Relaxed structures from a DFT study of rutile TiO2 with 1 Hf for Ti in 8 formula units; (001) film at -2% biaxial strain

They can include metastable forms, forms that only their symmetry keeps from distorting, and reference structures, such as a clean host or a free molecule. Many lattices were held, and may come from another functional. Learned potentials proposed many of the starting structures, and made any amorphous part.

A crystal, started in the rutile structure (HfTi7O16), relaxed in PBEsol while clamped as a (001) film:
{"group": "C2/m", "cell": {"a": 13.682, "b": 6.381, "c": 6.456, "beta": 118.13}, "sites": [["Hf", "2b", 0, 0.5, 0], ["O", "4i", 0.0001, 0.5, 0.6872], ["O", "4i", 0.0002, 0, 0.8057], ["O", "4i", 0.2488, 0.5, 0.5511], ["O", "4i", 0.2489, 0.5, 0.9426], ["O", "8j", 0.1231, 0.1955, 0.6235], ["O", "8j", 0.1338, 0.2993, 0.1332], ["Ti", "2c", 0, 0, 0.5], ["Ti", "4i", 0.1261, 0, 0.1432], ["Ti", "4i", 0.1262, 0.5, 0.6161], ["Ti", "4i", 0.2456, 0, 0.7633]]}

A crystal, started in the rutile structure (HfTi7O16), relaxed in r2SCAN+rVV10 while clamped as a (001) film:
{"group": "C2/m", "cell": {"a": 13.707, "b": 6.374, "c": 6.433, "beta": 117.97}, "sites": [["Hf", "2b", 0, 0.5, 0], ["O", "4i", 0, 0.5, 0.313], ["O", "4i", 0, 0, 0.1946], ["O", "4i", 0.2489, 0.5, 0.5514], ["O", "4i", 0.249, 0.5, 0.9436], ["O", "8j", 0.1232, 0.1955, 0.6236], ["O", "8j", 0.1334, 0.2993, 0.1329], ["Ti", "2c", 0, 0, 0.5], ["Ti", "4i", 0.1262, 0.5, 0.62], ["Ti", "4i", 0.1263, 0, 0.1389], ["Ti", "4i", 0.2458, 0, 0.7577]]}

A crystal, started in the rutile structure (HfTi7O16), relaxed in LDA while clamped as a (001) film:
{"group": "C2/m", "cell": {"a": 13.577, "b": 6.334, "c": 6.379, "beta": 118.02}, "sites": [["Hf", "2b", 0, 0.5, 0], ["O", "4i", 0.0002, 0.5, 0.6869], ["O", "4i", 0.0004, 0, 0.8058], ["O", "4i", 0.249, 0.5, 0.5513], ["O", "4i", 0.2492, 0.5, 0.9442], ["O", "8j", 0.123, 0.1958, 0.623], ["O", "8j", 0.1339, 0.2991, 0.1337], ["Ti", "2c", 0, 0, 0.5], ["Ti", "4i", 0.126, 0, 0.1354], ["Ti", "4i", 0.1265, 0.5, 0.6223], ["Ti", "4i", 0.2454, 0, 0.7537]]}
